Relaxed surfaces of Ag2Al2Te3Se (C2)

Miller indices refer to the conventional cell with roughly a = 13.3 Å, b = 6.4 Å, c = 6.3 Å, beta = 117.6°. A slab's termination, or an adsorbate's site, needn't be the most stable one. Unless it was free, the lattice is the bulk crystal's, which may come from another functional.

A (110) slab (6 Ag, 6 Al, 3 Se and 9 Te atoms), relaxed in r2SCAN+rVV10 with the first 10 atoms held:
24
Lattice="6.1498 0 0 -2.9594 6.5728 0 0 0 29.9167" pbc="T T F"
Te 0 2.101 11.738
Ag -1.571 4.171 12.689
Te 0.181 6.205 13.249
Ag 1.571 1.757 13.99
Se 3.075 3.76 14.816
Al 1.635 5.603 15.294
Te -0.181 1.106 15.996
Al 4.515 3.146 16.618
Te 0 5.059 17.227
Ag 1.388 0.556 18.179
Te 0.669 3.244 7.273
Ag 4.748 1.9 8.131
Ag -1.053 4.766 8.721
Se 2.937 0.67 9.338
Al 1.513 2.643 9.639
Te 2.998 4.677 10.453
Al 4.509 0.186 11.098
Te 3.164 2.602 18.788
Ag 1.315 4.517 19.616
Se 5.926 0.013 20.223
Al 4.612 1.971 20.886
Al -1.224 6.178 21.453
Te -0.097 3.918 21.88
Te 2.928 1.403 22.762

A (101) slab (10 Ag, 10 Al, 5 Se and 15 Te atoms), relaxed in r2SCAN+rVV10 with the first 8 atoms held:
40
Lattice="6.2357 0 0 0 16.7204 0 0 0 23.1088" pbc="T T F"
Al 6.103 2.523 11.544
Te 4.588 4.611 11.467
Ag 0.013 6.795 11.456
Se 4.808 0.517 11.554
Te 4.429 8.878 11.554
Te 4.588 13.145 11.642
Al 6.103 15.233 11.565
Ag 0.013 10.96 11.652
Te 4.343 0.08 6.64
Te 4.207 4.554 7.026
Se 4.786 12.853 6.979
Te 4.48 8.837 7.242
Ag 5.505 2.272 7.833
Al 5.537 14.961 7.8
Al 5.667 10.952 8.01
Ag 5.768 6.48 8.065
Ag 3.502 0.511 9.221
Ag 3.31 13.137 9.189
Al 3.033 4.63 9.266
Se 1.702 6.672 9.44
Al 2.98 8.658 9.368
Te 1.581 10.903 9.372
Te 1.319 15.138 9.374
Te 1.478 2.51 9.472
Te 1.478 15.245 13.637
Te 1.319 2.617 13.735
Te 1.581 6.852 13.737
Al 2.98 9.097 13.741
Se 1.702 11.083 13.668
Al 3.033 13.126 13.843
Ag 3.502 0.524 13.888
Ag 3.31 4.619 13.92
Ag 5.768 11.275 15.044
Al 5.667 6.803 15.098
Al 5.537 2.795 15.308
Ag 5.505 15.484 15.276
Te 4.48 8.919 15.867
Se 4.786 4.902 16.13
Te 4.207 13.201 16.083
Te 4.343 0.955 16.469

A (110) slab (6 Ag, 6 Al, 3 Se and 9 Te atoms), relaxed in r2SCAN+rVV10 with the first 10 atoms held:
24
Lattice="6.1498 0 0 -2.9594 6.5728 0 0 0 30.0423" pbc="T T F"
Ag 1.571 1.757 11.863
Se 3.075 3.76 12.689
Al 1.635 5.603 13.168
Te -0.181 1.106 13.87
Al 4.515 3.146 14.492
Te 0 5.059 15.101
Ag 1.388 0.556 16.052
Te 3.14 2.59 16.612
Ag 1.571 4.715 17.353
Se 6.034 0.145 18.179
Se 3.005 0.85 7.241
Te 3.097 4.886 7.957
Al 1.995 2.61 8.326
Al 4.511 0.178 8.924
Te -0.127 2.231 9.697
Ag -1.851 4.356 10.383
Te 0.181 6.173 11.085
Al 4.601 1.988 18.677
Te -0.209 4.128 19.379
Al -1.768 6.103 20.146
Te 2.803 1.598 20.544
Ag 1.815 4.15 21.192
Ag 4.624 0.36 21.938
Te -2.426 5.486 22.583

A (11-1) slab (6 Ag, 6 Al, 3 Se and 9 Te atoms), relaxed in r2SCAN+rVV10 with the first 8 atoms held:
24
Lattice="7.2083 0 0 -1.9864 7.031 0 0 0 25.572" pbc="T T F"
Te 0.609 0.999 11.578
Al 0.784 3.579 11.709
Ag 3.299 6.922 11.718
Se 3.056 4.3 11.844
Al 4.207 3.556 13.799
Te -0.544 4.346 13.791
Ag 1.567 0.047 13.994
Te 4.15 0.975 13.967
Te 3.37 4.52 6.629
Se 0.613 0.715 7.418
Ag 1.305 3.306 7.891
Al 3.771 6.659 7.878
Ag 3.965 3.95 9.272
Al 1.753 0.065 9.399
Te 4.182 1.02 9.384
Te -0.451 4.499 9.606
Te 3.045 4.545 15.906
Al 5.38 0.107 16.132
Se 0.429 0.971 16.243
Ag 0.298 3.857 16.443
Al -0.131 6.677 17.613
Ag 4.724 3.351 17.671
Te 4.116 0.733 18.319
Te -0.478 4.593 18.97

A (001) slab (6 Ag, 6 Al, 3 Se and 9 Te atoms), relaxed in r2SCAN+rVV10 with the first 10 atoms held:
24
Lattice="6.2357 0 0 -3.1178 6.4991 0 0 0 30.1205" pbc="T T F"
Ag 0.013 4.736 11.97
Te 1.47 0.304 12.675
Al 2.985 2.302 13.286
Se 1.69 4.2 13.933
Al 2.985 6.099 14.58
Te 4.588 1.597 15.191
Ag 0.013 3.665 15.896
Te -1.807 5.601 16.671
Ag 3.131 1.037 17.445
Te 1.47 3.104 18.15
Te -1.646 3.927 7.063
Se 1.599 1.44 8.179
Al -0.581 5.8 8.379
Al 3.005 3.214 8.973
Te 1.547 5.31 9.722
Ag 0.142 0.939 10.321
Te 4.42 2.777 11.151
Al 3.005 5.096 18.803
Se 4.831 0.539 19.423
Al -0.032 2.378 20.202
Te -1.486 4.545 20.68
Ag 2.8 0.601 21.043
Ag 2.804 3.34 21.952
Te 0.829 1.752 22.558

A (20-1) slab (6 Ag, 6 Al, 3 Se and 9 Te atoms), relaxed in r2SCAN+rVV10 with the first 10 atoms held:
24
Lattice="6.2357 0 0 -3.1178 6.6075 0 0 0 29.7584" pbc="T T F"
Ag 3.131 6.166 11.788
Te -1.648 3.984 12.585
Al 2.985 2.011 13.068
Te 4.429 0 13.825
Al -0.132 4.596 14.583
Te 1.47 2.623 15.065
Ag 0.013 0.442 15.863
Se -1.428 5.123 16.518
Ag 3.131 3.196 17.173
Te 4.588 1.015 17.971
Te 1.434 0.461 7.103
Te 4.578 2.887 8.111
Al 3.458 5.176 8.347
Al 2.99 1.051 9.072
Te 1.359 5.548 9.731
Ag -0.131 3.258 10.385
Se 1.722 1.492 11.091
Al -0.155 5.658 18.496
Te 1.294 3.603 19.244
Al -0.238 1.639 20.112
Te -1.794 6.139 20.492
Ag 3.4 3.577 20.96
Ag 3.299 0.773 21.66
Se -1.037 2.232 22.238

A (11-1) slab (6 Ag, 6 Al, 3 Se and 9 Te atoms), relaxed in r2SCAN+rVV10 with the first 8 atoms held:
24
Lattice="7.2083 0 0 -1.9864 7.031 0 0 0 25.5875" pbc="T T F"
Al 4.207 3.556 11.586
Te -0.544 4.346 11.578
Ag 1.567 0.047 11.781
Te 4.15 0.975 11.753
Te 3.134 4.502 13.743
Al 5.296 0.051 13.874
Ag 0.601 3.395 13.883
Se 0.359 0.773 14.009
Te 4.165 0.879 6.585
Te -0.224 4.429 7.231
Ag 4.567 3.187 7.95
Al 0.281 6.892 7.861
Ag 4.876 0.18 9.139
Te 0.469 0.927 9.384
Al 0.786 3.532 9.45
Se 3.027 4.408 9.668
Te 3.937 0.913 15.924
Al -0.495 7.008 16.003
Te -0.674 4.389 16.158
Ag 3.748 3.713 16.416
Al 1.118 3.356 17.709
Ag 3.444 6.514 17.692
Te 0.607 0.868 18.284
Se 2.892 4.274 18.817

A (100) slab (12 Ag, 12 Al, 6 Se and 18 Te atoms), relaxed in r2SCAN+rVV10 with the first 28 atoms held:
48
Lattice="6.2357 0 0 0 12.2995 0 0 0 31.7836" pbc="T T F"
Te 1.47 0.181 11.492
Te 4.588 3.009 11.486
Te 1.47 6.331 11.492
Te 4.588 9.159 11.486
Al 6.103 1.556 12.986
Ag 3.131 4.762 13.011
Al 6.103 7.705 12.986
Ag 3.131 10.911 13.011
Se 4.808 0.116 14.382
Te 1.311 3.19 14.382
Se 4.808 6.265 14.382
Te 1.311 9.34 14.382
Ag 3.131 1.619 15.753
Al 6.103 4.825 15.777
Ag 3.131 7.769 15.753
Al 6.103 10.975 15.777
Te 1.47 0.05 17.272
Te 4.588 3.371 17.278
Te 1.47 6.2 17.272
Te 4.588 9.521 17.278
Ag 0.013 1.802 18.797
Al 2.985 4.746 18.773
Ag 0.013 7.952 18.797
Al 2.985 10.896 18.773
Te 4.429 0.231 20.168
Se 1.69 3.306 20.168
Te 4.429 6.381 20.168
Se 1.69 9.456 20.168
Te 4.644 1.131 8.007
Te 4.302 6.226 8.039
Al 4.05 3.62 8.435
Se 2.083 9.325 8.353
Ag 0.325 7.525 8.561
Se 1.712 3.337 8.7
Al 2.874 1.62 9.867
Ag 6.034 4.82 9.862
Al 2.996 7.793 9.856
Ag 0.461 10.233 10.127
Al 2.826 1.816 21.64
Al 3.041 8.098 21.665
Ag 6.214 4.87 21.868
Al 5.233 12.111 22.642
Ag 0.776 9.836 22.668
Ag 2.727 4.543 22.984
Te 4.69 2.68 23.235
Te 1.453 0.288 23.303
Te 1.438 6.876 23.311
Te 4.38 9.73 23.433

A (100) slab (6 Ag, 6 Al, 3 Se and 9 Te atoms), relaxed in r2SCAN+rVV10:
24
Lattice="6.1498 0 0 0 6.2357 0 0 0 31.7648" pbc="T T F"
Te 4.008 4.279 6.717
Ag 1.991 4.05 8.431
Al 4.427 5.546 8.78
Te 3.028 1.31 9.719
Se 0.127 4.721 10.079
Ag 4.604 2.935 11.289
Al 1.552 6.163 11.401
Te 0.153 1.498 12.935
Te 3.049 4.608 12.885
Al 1.631 3.043 14.436
Ag 4.541 0.04 14.492
Se 3.075 1.752 15.882
Te 0 4.49 15.882
Ag 1.609 0.04 17.273
Al 4.519 3.043 17.328
Te 5.997 1.498 18.83
Te 3.101 4.608 18.88
Al 4.598 6.163 20.364
Ag 1.546 2.935 20.476
Se 6.023 4.721 21.686
Te 3.121 1.31 22.045
Al 1.723 5.546 22.985
Ag 4.159 4.05 23.334
Te 2.141 4.279 25.048

A (110) slab (8 Ag, 8 Al, 4 Se and 12 Te atoms), relaxed in r2SCAN+rVV10 with the first 11 atoms held:
32
Lattice="6.1498 0 0 -2.9594 6.5728 0 0 0 35.4062" pbc="T T F"
Ag 1.571 1.757 13.99
Se 3.075 3.76 14.816
Al 1.635 5.603 15.294
Te -0.181 1.106 15.996
Al 4.515 3.146 16.618
Te 0 5.059 17.227
Ag 1.388 0.556 18.179
Te 3.14 2.59 18.738
Ag 1.571 4.715 19.479
Se 6.034 0.145 20.306
Al 4.594 1.988 20.784
Te 0.66 3.257 7.21
Ag 4.743 1.923 8.092
Ag -1.043 4.795 8.666
Se 2.937 0.696 9.306
Al 1.509 2.665 9.577
Te 2.979 4.717 10.37
Al 4.501 0.218 11.08
Te 0.008 2.135 11.683
Ag -1.654 4.178 12.605
Te 0.172 6.179 13.218
Te -0.154 4.062 21.543
Al -1.663 6.097 22.151
Te 2.933 1.465 22.748
Ag 1.374 3.538 23.834
Te 3.148 5.591 24.334
Ag 4.22 0.915 25.132
Se -0.278 2.974 25.801
Al -1.56 4.961 26.438
Al 1.718 2.593 26.98
Te 2.845 0.333 27.422
Te 2.891 4.397 28.3

A (11-1) slab (10 Ag, 10 Al, 5 Se and 15 Te atoms), relaxed in r2SCAN+rVV10 with the first 16 atoms held:
40
Lattice="7.2083 0 0 -1.9864 7.031 0 0 0 34.3283" pbc="T T F"
Al 4.207 3.556 13.799
Te -0.544 4.346 13.791
Ag 1.567 0.047 13.994
Te 4.15 0.975 13.967
Te 3.134 4.502 15.956
Al 5.296 0.051 16.087
Ag 0.601 3.395 16.096
Se 0.359 0.773 16.222
Al 1.51 0.028 18.177
Te 3.967 0.819 18.169
Te -0.534 4.479 18.345
Ag 4.092 3.551 18.372
Te 0.437 0.975 20.334
Al 0.612 3.555 20.465
Ag 3.126 6.899 20.474
Se 2.884 4.276 20.601
Te 3.345 4.5 6.555
Se 0.596 0.687 7.381
Ag 1.297 3.281 7.839
Al 3.755 6.627 7.824
Ag 3.97 3.926 9.186
Te 4.157 1.003 9.31
Al 1.732 0.033 9.362
Te -0.455 4.465 9.561
Te 0.612 0.955 11.556
Ag 3.243 6.935 11.635
Al 0.765 3.555 11.682
Se 3.064 4.271 11.761
Al 4.013 3.519 22.576
Te -0.702 4.296 22.637
Ag 1.396 0.029 22.792
Te 4.02 0.921 22.788
Te 2.875 4.491 24.711
Al 5.227 0.05 24.959
Se 0.277 0.913 25.064
Ag 0.142 3.788 25.286
Al -0.284 6.618 26.437
Ag 4.556 3.298 26.475
Te 3.961 0.679 27.143
Te -0.662 4.545 27.799
